Relaxed crystal structures

Li2MgF4 (Pbam), relaxed in r2SCAN:
{"group": "Pbam", "cell": {"a": 4.842, "b": 9.537, "c": 2.942}, "sites": [["Li", "4g", 0.0152, 0.288, 0], ["Mg", "2b", 0, 0, 0.5], ["F", "4g", 0.2089, 0.089, 0], ["F", "4h", 0.2642, 0.3308, 0.5]]}

LiF (P63/mmc), relaxed in r2SCAN:
{"group": "P6_3/mmc", "cell": {"a": 3.28, "c": 3.999}, "sites": [["Li", "2c", "1/3", "2/3", 0.25], ["F", "2d", "1/3", "2/3", 0.75]]}

LiF (P4/mmm), relaxed in r2SCAN:
{"group": "P4/mmm", "cell": {"a": 15.878, "c": 3.905}, "sites": [["Li", "1a", 0, 0, 0], ["F", "1b", 0, 0, 0.5], ["F", "4l", 0.1268, 0, 0], ["Li", "4m", 0.1262, 0, 0.5], ["Li", "4l", 0.2511, 0, 0], ["F", "4m", 0.2524, 0, 0.5], ["F", "4l", 0.3774, 0, 0], ["Li", "4m", 0.3775, 0, 0.5], ["Li", "2f", 0, 0.5, 0], ["F", "2e", 0, 0.5, 0.5], ["Li", "4j", 0.1329, 0.1329, 0], ["F", "4k", 0.131, 0.131, 0.5], ["F", "8p", 0.2556, 0.1252, 0], ["Li", "8q", 0.2563, 0.1208, 0.5], ["Li", "8p", 0.3774, 0.1239, 0], ["F", "8q", 0.3774, 0.128, 0.5], ["F", "4n", 0.1287, 0.5, 0], ["Li", "4o", 0.1248, 0.5, 0.5]]}

Li2MgF4 (Cmmm), relaxed in r2SCAN:
{"group": "Cmmm", "cell": {"a": 5.699, "b": 8.389, "c": 2.955}, "sites": [["Mg", "2a", 0, 0, 0], ["Li", "4f", 0.25, 0.25, 0.5], ["F", "4h", 0.2256, 0, 0.5], ["F", "4i", 0, 0.2322, 0]]}

LiMgF3 (Cmcm), relaxed in r2SCAN:
{"group": "Cmcm", "cell": {"a": 2.881, "b": 9.323, "c": 7.233}, "sites": [["Li", "4c", 0, 0.2605, 0.25], ["Mg", "4a", 0, 0, 0], ["F", "4c", 0, 0.9058, 0.25], ["F", "8f", 0, 0.6321, 0.4293]]}

LiMgF3 (R-3), relaxed in r2SCAN:
{"group": "R-3", "cell": {"a": 5.034, "c": 13.822}, "sites": [["Li", "6c", 0, 0, 0.2954], ["Mg", "3a", 0, 0, 0], ["Mg", "3b", 0, 0, 0.5], ["F", "18f", 0.0339, 0.3475, 0.0773]]}

LiMgF3 (P-1), relaxed in r2SCAN:
{"group": "P-1", "cell": {"a": 5.306, "b": 5.043, "c": 11.626, "alpha": 102.5, "beta": 101.2, "gamma": 90.01}, "sites": [["Mg", "1c", 0, 0.5, 0], ["Mg", "1d", 0.5, 0, 0], ["Mg", "2i", 0.1355, 0.6708, 0.3347], ["Mg", "2i", 0.6514, 0.1707, 0.3326], ["Li", "2i", 0.0953, 0.0824, 0.1632], ["Li", "2i", 0.5929, 0.5866, 0.1693], ["Li", "2i", 0.3611, 0.26, 0.5272], ["F", "2i", 0.34, 0.6968, 0.0475], ["F", "2i", 0.8394, 0.8503, 0.0428], ["F", "2i", 0.5058, 0.2178, 0.1667], ["F", "2i", 0.0063, 0.4503, 0.167], ["F", "2i", 0.4436, 0.821, 0.2917], ["F", "2i", 0.94, 0.97, 0.2829], ["F", "2i", 0.8377, 0.5233, 0.3773], ["F", "2i", 0.3574, 0.3806, 0.3835], ["F", "2i", 0.73, 0.1139, 0.4996]]}

LiMgF3 (P21/c), relaxed in PBEsol:
{"group": "P2_1/c", "cell": {"a": 5.062, "b": 5.381, "c": 14.865, "beta": 89.9}, "sites": [["Mg", "4e", 0.7519, 0.2046, 0.3765], ["Mg", "4e", 0.2549, 0.7213, 0.374], ["Li", "4e", 0.2458, 0.2251, 0.246], ["Li", "4e", 0.2462, 0.3512, 0.5213], ["F", "4e", 0.3867, 0.655, 0.2492], ["F", "4e", 0.9265, 0.529, 0.3455], ["F", "4e", 0.0742, 0.0274, 0.3362], ["F", "4e", 0.5845, 0.8891, 0.4073], ["F", "4e", 0.4396, 0.4085, 0.4129], ["F", "4e", 0.1142, 0.7307, 0.4995]]}

LiMgF3 (R-3), relaxed in PBEsol:
{"group": "R-3", "cell": {"a": 5.055, "c": 13.89}, "sites": [["Li", "6c", 0, 0, 0.2952], ["Mg", "3a", 0, 0, 0], ["Mg", "3b", 0, 0, 0.5], ["F", "18f", 0.0346, 0.3479, 0.0771]]}

Li2MgF4 (Fd-3m), relaxed in r2SCAN:
{"group": "Fd-3m", "origin": 2, "cell": {"a": 8.244}, "sites": [["Mg", "8a", 0.125, 0.125, 0.125], ["Li", "16d", 0.5, 0.5, 0.5], ["F", "32e", 0.2562, 0.2562, 0.2562]]}

Li2MgF4 (P4122), relaxed in r2SCAN:
{"group": "P4_122", "cell": {"a": 5.837, "c": 8.21}, "sites": [["Li", "4a", 0, 0.2236, 0], ["Mg", "4b", 0.5, 0.2351, 0], ["Li", "4c", 0.2503, 0.2503, 0.375], ["F", "8d", -0.0111, 0.7459, 0.2573], ["F", "8d", 0.5208, 0.2573, 0.2406]]}
